Relaxed surfaces of Ag3Ge2Sn3P6 (I-43m)

Miller indices refer to the conventional cell with roughly a = 10.8 Å. A slab's termination, or an adsorbate's site, needn't be the most stable one. Unless it was free, the lattice is the bulk crystal's, which may come from another functional.

A (110) slab (24 Ag, 16 Ge, 48 P and 24 Sn atoms), relaxed in r2SCAN:
112
Lattice="9.3322 0 0 -3.1107 17.597 0 0 0 29.6394" pbc="T T F"
P 5.599 15.194 7.084
P 5.767 8.056 7.479
Ge 4.165 13.476 7.507
Ge -1.629 9.235 7.577
Ag 2.04 12.194 8.129
Ag -1.82 14.413 8.439
Sn 1.933 7.398 8.501
Ag -1.21 11.564 8.598
P 2.287 3.633 8.666
P 2.048 16.536 8.741
P -0.661 7.477 8.813
P 5.682 12.121 8.76
P 8.32 1.379 8.935
Sn 4.666 9.735 8.953
Sn 4.554 16.515 8.98
P 2.15 9.957 9.136
Ag 6.737 5.91 9.175
Sn 1.457 1.389 9.26
Ag 4.573 4.032 9.432
Ag 0.87 14.482 9.442
P 8.307 4.314 10.736
P 5.69 2.317 10.81
Ge 4.757 6.37 10.806
Ge -1.376 15.303 10.78
Sn 4.729 -0.001 10.935
Sn 1.504 4.477 10.932
Sn -1.453 8.636 10.946
P -0.471 10.991 10.879
P 2.242 12.874 10.853
P 2.44 6.823 11.039
Sn 4.784 13.133 10.962
P 2.191 0.005 11.245
P 5.348 8.681 11.206
P 5.581 15.528 11.172
Ge 8.033 1.962 11.36
Ge 1.818 10.523 11.467
Sn 4.656 3.265 12.915
Sn 7.766 5.438 12.939
Sn -1.479 12.059 12.927
Sn 1.658 14.269 12.906
P -0.873 14.536 12.99
P 2.14 3.218 13.076
P 5.24 5.722 13.057
P -0.575 7.755 13.146
Ag 1.941 8.202 13.121
P 5.343 11.939 13.131
P 2.564 16.608 13.098
Ag 1.03 0.949 13.331
Ag 4.489 9.507 13.428
Ag 5.123 16.646 13.415
Ag 8.064 1.594 14.82
P 5.562 1.887 14.82
P -0.575 4.073 14.82
Ge 1.755 4.886 14.82
Ag 3.86 7.015 14.82
Ge 7.303 8.81 14.82
Ag 2.106 10.425 14.82
P -0.482 10.726 14.82
P 2.591 12.913 14.82
Ge 4.91 13.694 14.82
Ag -1.656 16.182 14.82
Ge 1.068 17.481 14.82
Ag 4.489 9.507 16.212
Ag 5.123 16.646 16.225
Ag 1.03 0.949 16.308
P -0.575 7.755 16.494
Ag 1.941 8.202 16.519
P 5.343 11.939 16.508
P 2.564 16.608 16.541
P 2.14 3.218 16.563
P 5.24 5.722 16.582
P -0.873 14.536 16.649
Sn 4.656 3.265 16.724
Sn 7.766 5.438 16.7
Sn -1.479 12.059 16.713
Sn 1.658 14.269 16.733
Ge 1.818 10.523 18.173
Ge 8.033 1.962 18.279
P 2.191 0.005 18.395
P 5.348 8.681 18.434
P 5.581 15.528 18.468
P 2.44 6.823 18.601
Sn 4.729 -0.001 18.705
Sn 1.504 4.477 18.707
Sn -1.453 8.636 18.694
Sn 4.784 13.133 18.678
P 5.69 2.317 18.829
Ge 4.757 6.37 18.834
P -0.471 10.991 18.76
P 2.242 12.874 18.786
P 8.307 4.314 18.903
Ge -1.376 15.303 18.859
Ag 4.573 4.032 20.207
Ag 0.87 14.482 20.197
Sn 1.457 1.389 20.38
Ag 6.737 5.91 20.464
P 2.15 9.957 20.504
P 8.32 1.379 20.704
Sn 4.666 9.735 20.687
Sn 4.554 16.515 20.659
P -0.661 7.477 20.826
P 5.682 12.121 20.879
P 2.048 16.536 20.898
P 2.287 3.633 20.974
Ag -1.21 11.564 21.041
Sn 1.933 7.398 21.138
Ag -1.82 14.413 21.2
Ag 2.04 12.194 21.51
Ge -1.629 9.235 22.062
Ge 4.165 13.476 22.133
P 5.767 8.056 22.16
P 5.599 15.194 22.555
